Relaxed crystal structures

Pr2Mn2O3Se2 (I4/mmm), relaxed in r2SCAN:
{"group": "I4/mmm", "cell": {"a": 4.086, "c": 19.135}, "sites": [["Pr", "4e", 0, 0, 0.1874], ["Mn", "4c", 0, 0.5, 0], ["O", "2a", 0, 0, 0], ["O", "4d", 0, 0.5, 0.25], ["Se", "4e", 0, 0, 0.4002]]}

Ba2Mn2ZnAs2O2 (I4/mmm), relaxed in r2SCAN:
{"group": "I4/mmm", "cell": {"a": 4.176, "c": 20.158}, "sites": [["Ba", "4e", 0, 0, 0.4126], ["Zn", "2a", 0, 0, 0], ["O", "4c", 0, 0.5, 0], ["Mn", "4d", 0, 0.5, 0.25], ["As", "4e", 0, 0, 0.1768]]}

Sr2Mn2ZnP2O2 (I4/mmm), relaxed in r2SCAN:
{"group": "I4/mmm", "cell": {"a": 4.039, "c": 18.577}, "sites": [["Sr", "4e", 0, 0, 0.4132], ["Zn", "2a", 0, 0, 0], ["O", "4c", 0, 0.5, 0], ["Mn", "4d", 0, 0.5, 0.25], ["P", "4e", 0, 0, 0.1756]]}

CaMn2P2 (P-3m1), relaxed in r2SCAN:
{"group": "P-3m1", "cell": {"a": 4.083, "c": 6.762}, "sites": [["Ca", "1a", 0, 0, 0], ["Mn", "2d", "1/3", "2/3", 0.6207], ["P", "2d", "1/3", "2/3", 0.2654]]}

Sr2MgMn2P2O2 (I4/mmm), relaxed in r2SCANh:
{"group": "I4/mmm", "cell": {"a": 4.061, "c": 18.554}, "sites": [["Sr", "4e", 0, 0, 0.4143], ["Mg", "2a", 0, 0, 0], ["O", "4c", 0, 0.5, 0], ["Mn", "4d", 0, 0.5, 0.25], ["P", "4e", 0, 0, 0.1733]]}

Sr2MgMn2P2O2 (R-3m), relaxed in r2SCAN:
{"group": "R-3m", "cell": {"a": 3.963, "c": 40.255}, "sites": [["Mg", "3a", 0, 0, 0], ["O", "6c", 0, 0, 0.0464], ["Sr", "6c", 0, 0, 0.4048], ["Mn", "6c", 0, 0, 0.1462], ["P", "6c", 0, 0, 0.206]]}
